Relaxed crystal structures

BaAs3 (C2/m), relaxed in r2SCAN:
{"group": "C2/m", "cell": {"a": 10.224, "b": 7.844, "c": 6.097, "beta": 113.33}, "sites": [["Ba", "4i", 0.1635, 0, 0.337], ["As", "4i", 0.4937, 0, 0.2004], ["As", "8j", 0.1394, 0.2365, 0.8184]]}

BaCuAs (P63/mmc), relaxed in r2SCAN:
{"group": "P6_3/mmc", "cell": {"a": 4.337, "c": 9.251}, "sites": [["Ba", "2a", 0, 0, 0], ["Cu", "2c", "1/3", "2/3", 0.25], ["As", "2d", "1/3", "2/3", 0.75]]}

BaRhAs (P63/mmc), relaxed in r2SCAN:
{"group": "P6_3/mmc", "cell": {"a": 4.235, "c": 9.801}, "sites": [["Ba", "2a", 0, 0, 0], ["Rh", "2c", "1/3", "2/3", 0.25], ["As", "2d", "1/3", "2/3", 0.75]]}

BaPtAs (P63/mmc), relaxed in r2SCAN:
{"group": "P6_3/mmc", "cell": {"a": 4.328, "c": 19.266}, "sites": [["Ba", "2a", 0, 0, 0], ["Ba", "2b", 0, 0, 0.25], ["Pt", "4f", "1/3", "2/3", 0.124], ["As", "4f", "2/3", "1/3", 0.1262]]}

Ba3Rh2CuAs3 (P-62m), relaxed in r2SCAN:
{"group": "P-62m", "cell": {"a": 7.356, "c": 4.862}, "sites": [["Ba", "3f", 0.6567, 0, 0], ["Cu", "1b", 0, 0, 0.5], ["Rh", "2d", "1/3", "2/3", 0.5], ["As", "3g", 0.3295, 0, 0.5]]}

Ba2RhCuAs2 (Pmmn), relaxed in r2SCAN:
{"group": "Pmmn", "origin": 2, "cell": {"a": 4.22, "b": 9.62, "c": 7.45}, "sites": [["Ba", "4e", 0.25, -0.0037, 0.7553], ["Rh", "2a", 0.25, 0.25, 0.0792], ["As", "2a", 0.25, 0.25, 0.4191], ["Cu", "2b", 0.25, 0.75, 0.42], ["As", "2b", 0.25, 0.75, 0.0901]]}

KBaPt2As2 (P-6m2), relaxed in r2SCAN:
{"group": "P-6m2", "cell": {"a": 4.233, "c": 10.085}, "sites": [["Ba", "1a", 0, 0, 0], ["K", "1b", 0, 0, 0.5], ["Pt", "2h", "1/3", "2/3", 0.2417], ["As", "2i", "2/3", "1/3", 0.2471]]}

NaBaPt2As2 (P-3m1), relaxed in r2SCAN:
{"group": "P-3m1", "cell": {"a": 4.223, "c": 9.217}, "sites": [["Ba", "1a", 0, 0, 0], ["Na", "1b", 0, 0, 0.5], ["Pt", "2d", "1/3", "2/3", 0.2657], ["As", "2d", "2/3", "1/3", 0.2697]]}

CsBaPt2As2 (P-6m2), relaxed in r2SCAN:
{"group": "P-6m2", "cell": {"a": 4.254, "c": 10.795}, "sites": [["Ba", "1a", 0, 0, 0], ["Cs", "1b", 0, 0, 0.5], ["Pt", "2h", "1/3", "2/3", 0.2251], ["As", "2i", "2/3", "1/3", 0.2288]]}

BaSrPt2As2 (P63/mmc), relaxed in r2SCAN:
{"group": "P6_3/mmc", "cell": {"a": 4.294, "c": 18.67}, "sites": [["Sr", "2a", 0, 0, 0], ["Ba", "2b", 0, 0, 0.25], ["Pt", "4f", "1/3", "2/3", 0.1179], ["As", "4f", "2/3", "1/3", 0.1222]]}

Ba3RhPt2As3 (P-62m), relaxed in r2SCAN:
{"group": "P-62m", "cell": {"a": 7.447, "c": 4.849}, "sites": [["Ba", "3f", 0.6675, 0, 0], ["Rh", "1b", 0, 0, 0.5], ["Pt", "2d", "1/3", "2/3", 0.5], ["As", "3g", 0.3282, 0, 0.5]]}

Ba3Pt2AuAs3 (P-62m), relaxed in r2SCAN:
{"group": "P-62m", "cell": {"a": 7.607, "c": 4.78}, "sites": [["Ba", "3f", 0.6618, 0, 0], ["Au", "1b", 0, 0, 0.5], ["Pt", "2d", "1/3", "2/3", 0.5], ["As", "3g", 0.3427, 0, 0.5]]}

BaSrPt2As2 (P-3m1), relaxed in r2SCAN:
{"group": "P-3m1", "cell": {"a": 4.292, "c": 9.341}, "sites": [["Sr", "1a", 0, 0, 0], ["Ba", "1b", 0, 0, 0.5], ["Pt", "2d", "1/3", "2/3", 0.2374], ["As", "2d", "2/3", "1/3", 0.2422]]}
